Relaxed structures from a DFT study of AlMe3 adsorbed on bare tetragonal SrTiO3(001), SrO-ended

They can include metastable forms and reference structures, such as a clean host or a free molecule. Learned potentials proposed many of the starting structures, and made any amorphous part.

A slab (AlC3H9O56Sr24Ti16), relaxed in r2SCAN+rVV10 with the first 40 atoms held:
109
Lattice="11.0046 0 0 0 11.0046 0 0 0 29" pbc="T T F"
O 5.495 0.001 5
O 10.998 0.001 5
O 2.754 2.752 5
O 8.257 2.752 5
O 5.495 5.503 5
O 10.998 5.503 5
O 2.754 8.255 5
O 8.257 8.255 5
Sr 2.751 0.003 5.193
Sr 8.253 0.003 5.193
Sr 5.499 2.754 5.193
Sr 11.001 2.754 5.193
Sr 2.751 5.505 5.193
Sr 8.253 5.505 5.193
Sr 5.499 8.256 5.193
Sr 11.001 8.256 5.193
Ti 5.501 0.002 6.918
Ti 11.003 0.002 6.918
Ti 2.749 2.753 6.918
Ti 8.252 2.753 6.918
Ti 5.501 5.505 6.918
Ti 11.003 5.505 6.918
Ti 2.749 8.256 6.918
Ti 8.252 8.256 6.918
O 4.061 1.313 6.957
O 9.564 1.313 6.957
O 1.31 1.441 6.95
O 6.812 1.441 6.95
O 4.188 4.064 6.958
O 9.69 4.064 6.958
O 1.437 4.192 6.951
O 6.939 4.192 6.951
O 4.061 6.816 6.957
O 9.564 6.816 6.957
O 1.31 6.943 6.95
O 6.812 6.943 6.95
O 4.188 9.567 6.958
O 9.69 9.567 6.958
O 1.437 9.694 6.951
O 6.939 9.694 6.951
Sr 2.788 0.006 8.924
O 5.511 0.001 8.908
Sr 8.209 -0.001 8.927
O 2.714 2.73 8.918
O 8.26 2.736 8.913
Sr 5.503 2.755 8.921
Sr 10.999 2.796 8.928
O 0.012 5.504 8.912
Sr 2.749 5.505 8.922
O 5.512 5.504 8.899
Sr 8.25 5.502 8.921
Sr 0 8.212 8.929
O 2.713 8.274 8.917
Sr 5.505 8.252 8.92
O 8.258 8.27 8.913
O 0.02 0.001 8.963
O 4.058 4.199 10.837
O 4.197 6.948 10.837
Ti 10.994 11.003 10.834
Ti 5.497 -0.001 10.92
O 6.936 1.314 10.884
O 4.185 1.439 10.857
O 9.703 1.436 10.915
Ti 2.752 2.753 10.93
Ti 8.252 2.752 10.929
O 1.306 4.059 10.895
O 6.808 4.062 10.859
O 9.562 4.197 10.864
Ti 5.501 5.501 10.896
Ti 11.002 5.501 10.933
O 1.441 6.815 10.894
O 6.945 6.81 10.86
O 9.698 6.947 10.868
Ti 2.754 8.249 10.928
Ti 8.253 8.248 10.927
O 6.807 9.564 10.884
O 4.051 9.704 10.858
O 9.568 9.706 10.911
O 1.425 1.297 10.976
O 1.294 9.578 10.974
Sr 5.497 2.762 12.651
Sr 11.003 2.778 12.7
Sr 2.777 5.5 12.659
Sr 8.241 5.499 12.652
Sr 5.498 8.233 12.652
Sr 10.999 8.218 12.703
Sr 2.794 10.994 12.678
Sr 8.205 10.999 12.685
O 5.464 0.002 12.822
O 2.834 2.795 12.819
O 8.235 2.795 12.819
O 5.487 5.505 12.811
O 10.984 5.504 12.831
O 2.837 8.219 12.818
O 8.238 8.214 12.82
O 10.914 0.001 12.98
Al 10.851 0.004 14.751
H 1.636 2.058 14.928
H 1.664 8.978 14.923
H 8.339 0.877 15.249
H 8.352 10.097 15.242
C 0.723 1.696 15.423
C 0.752 9.333 15.425
H 0.029 2.552 15.473
H 0.068 8.469 15.482
C 8.955 10.993 15.453
H 1.003 1.532 16.471
H 1.038 9.503 16.47
H 9.073 10.991 16.543

A slab (AlC3H9O56Sr24Ti16), relaxed in r2SCAN+rVV10 with the first 40 atoms held:
109
Lattice="11.0046 0 0 0 11.0046 0 0 0 29" pbc="T T F"
O 5.495 0.001 5
O 10.998 0.001 5
O 2.754 2.752 5
O 8.257 2.752 5
O 5.495 5.503 5
O 10.998 5.503 5
O 2.754 8.255 5
O 8.257 8.255 5
Sr 2.751 0.003 5.193
Sr 8.253 0.003 5.193
Sr 5.499 2.754 5.193
Sr 11.001 2.754 5.193
Sr 2.751 5.505 5.193
Sr 8.253 5.505 5.193
Sr 5.499 8.256 5.193
Sr 11.001 8.256 5.193
Ti 5.501 0.002 6.918
Ti 11.003 0.002 6.918
Ti 2.749 2.753 6.918
Ti 8.252 2.753 6.918
Ti 5.501 5.505 6.918
Ti 11.003 5.505 6.918
Ti 2.749 8.256 6.918
Ti 8.252 8.256 6.918
O 4.061 1.313 6.957
O 9.564 1.313 6.957
O 1.31 1.441 6.95
O 6.812 1.441 6.95
O 4.188 4.064 6.958
O 9.69 4.064 6.958
O 1.437 4.192 6.951
O 6.939 4.192 6.951
O 4.061 6.816 6.957
O 9.564 6.816 6.957
O 1.31 6.943 6.95
O 6.812 6.943 6.95
O 4.188 9.567 6.958
O 9.69 9.567 6.958
O 1.437 9.694 6.951
O 6.939 9.694 6.951
Sr 2.793 0.004 8.929
O 5.504 0.012 8.913
O 2.725 2.72 8.918
O 8.269 2.721 8.917
Sr 5.499 2.753 8.922
Sr 10.999 2.792 8.924
O 0.003 5.511 8.908
Sr 2.752 5.509 8.92
O 5.504 5.511 8.899
Sr 8.249 5.507 8.921
Sr 0 8.212 8.926
O 2.729 8.265 8.913
Sr 5.502 8.254 8.921
O 8.263 8.267 8.913
Sr 8.208 11.003 8.929
O 0.003 0.018 8.964
O 6.805 4.061 10.842
O 4.056 4.199 10.837
Ti 0.001 10.997 10.834
Ti 5.503 0.001 10.933
O 6.945 1.309 10.895
O 4.189 1.444 10.89
Ti 2.754 2.758 10.928
Ti 8.25 2.756 10.929
O 1.3 4.054 10.862
O 9.565 4.188 10.856
Ti 0 5.5 10.92
Ti 5.503 5.505 10.896
O 1.44 6.81 10.885
O 6.941 6.811 10.86
O 4.193 6.947 10.856
O 9.69 6.939 10.879
Ti 2.755 8.257 10.928
Ti 8.251 8.255 10.929
O 1.298 9.571 10.916
O 6.808 9.565 10.869
O 4.058 9.7 10.868
O 9.568 9.706 10.916
O 1.425 1.297 10.974
O 9.707 1.427 10.971
Sr 8.226 0.003 12.7
Sr 0.008 2.796 12.677
Sr 5.504 2.779 12.659
Sr 2.771 5.502 12.652
Sr 8.242 5.5 12.651
Sr 0.003 8.208 12.685
Sr 5.504 8.243 12.653
Sr 2.786 11.003 12.703
O 2.787 2.837 12.818
O 8.212 2.834 12.818
O 5.496 5.493 12.81
O 10.999 5.469 12.822
O 2.793 8.238 12.82
O 8.211 8.235 12.819
O 5.498 10.991 12.831
O 11.002 10.921 12.981
Al 11.002 10.854 14.752
H 2.046 1.644 14.931
H 8.964 1.657 14.925
H 0.878 8.343 15.25
H 10.098 8.351 15.239
C 1.685 0.732 15.428
C 9.32 0.744 15.425
H 2.542 0.04 15.479
H 8.459 0.057 15.477
C 10.992 8.956 15.451
H 1.519 1.013 16.474
H 9.486 1.028 16.471
H 10.986 9.075 16.541

A slab (AlC3H9O56Sr24Ti16), relaxed in r2SCAN+rVV10 with the first 40 atoms held:
109
Lattice="11.0046 0 0 0 11.0046 0 0 0 29" pbc="T T F"
O 5.495 0.001 5
O 10.998 0.001 5
O 2.754 2.752 5
O 8.257 2.752 5
O 5.495 5.503 5
O 10.998 5.503 5
O 2.754 8.255 5
O 8.257 8.255 5
Sr 2.751 0.003 5.193
Sr 8.253 0.003 5.193
Sr 5.499 2.754 5.193
Sr 11.001 2.754 5.193
Sr 2.751 5.505 5.193
Sr 8.253 5.505 5.193
Sr 5.499 8.256 5.193
Sr 11.001 8.256 5.193
Ti 5.501 0.002 6.918
Ti 11.003 0.002 6.918
Ti 2.749 2.753 6.918
Ti 8.252 2.753 6.918
Ti 5.501 5.505 6.918
Ti 11.003 5.505 6.918
Ti 2.749 8.256 6.918
Ti 8.252 8.256 6.918
O 4.061 1.313 6.957
O 9.564 1.313 6.957
O 1.31 1.441 6.95
O 6.812 1.441 6.95
O 4.188 4.064 6.958
O 9.69 4.064 6.958
O 1.437 4.192 6.951
O 6.939 4.192 6.951
O 4.061 6.816 6.957
O 9.564 6.816 6.957
O 1.31 6.943 6.95
O 6.812 6.943 6.95
O 4.188 9.567 6.958
O 9.69 9.567 6.958
O 1.437 9.694 6.951
O 6.939 9.694 6.951
Sr 2.788 0.004 8.928
O 5.507 0.009 8.911
Sr 8.207 -0.001 8.928
O 2.717 2.721 8.918
O 8.264 2.725 8.915
Sr 5.5 2.754 8.922
Sr 10.997 2.793 8.926
O 0.01 5.51 8.91
Sr 2.749 5.509 8.92
O 5.51 5.513 8.899
Sr 8.248 5.505 8.92
Sr -0.001 8.212 8.928
O 2.722 8.267 8.916
Sr 5.501 8.253 8.92
O 8.258 8.265 8.911
O 0.016 0.018 8.964
O 6.804 4.06 10.849
O 4.055 4.204 10.825
Ti 10.998 10.998 10.836
Ti 5.497 0 10.927
O 6.941 1.311 10.895
O 4.188 1.444 10.878
O 9.707 1.434 10.948
Ti 2.752 2.756 10.929
Ti 8.249 2.755 10.93
O 1.297 4.051 10.876
O 9.561 4.193 10.854
Ti 5.499 5.502 10.895
Ti 11.002 5.499 10.926
O 1.442 6.81 10.895
O 6.943 6.81 10.863
O 9.694 6.942 10.874
O 4.196 6.951 10.852
Ti 2.753 8.255 10.929
Ti 8.249 8.252 10.925
O 1.294 9.573 10.939
O 6.804 9.563 10.875
O 4.051 9.706 10.862
O 9.563 9.708 10.897
O 1.427 1.296 10.995
Sr 8.241 5.499 12.65
Sr 5.498 2.774 12.658
Sr 11.002 2.79 12.687
Sr 2.775 5.5 12.655
Sr 5.5 8.24 12.652
Sr 10.997 8.211 12.693
Sr 2.79 10.995 12.703
Sr 8.215 10.997 12.691
O 2.826 2.843 12.815
O 8.231 2.826 12.819
O 5.489 5.495 12.81
O 10.986 5.475 12.826
O 2.812 8.243 12.823
O 8.227 8.235 12.818
O 5.476 10.994 12.829
O 10.942 10.931 12.975
H 1.844 1.87 14.705
Al 10.921 10.908 14.746
H 8.686 1.414 15.023
H 1.206 8.563 15.136
C 9.108 0.483 15.429
C 1.363 1.157 15.394
H 10.459 8.321 15.358
H 8.319 10.72 15.396
C 0.273 9.05 15.456
H 2.191 0.594 15.85
H 0.97 1.769 16.217
H 9.242 0.674 16.5
H 0.384 9.179 16.54
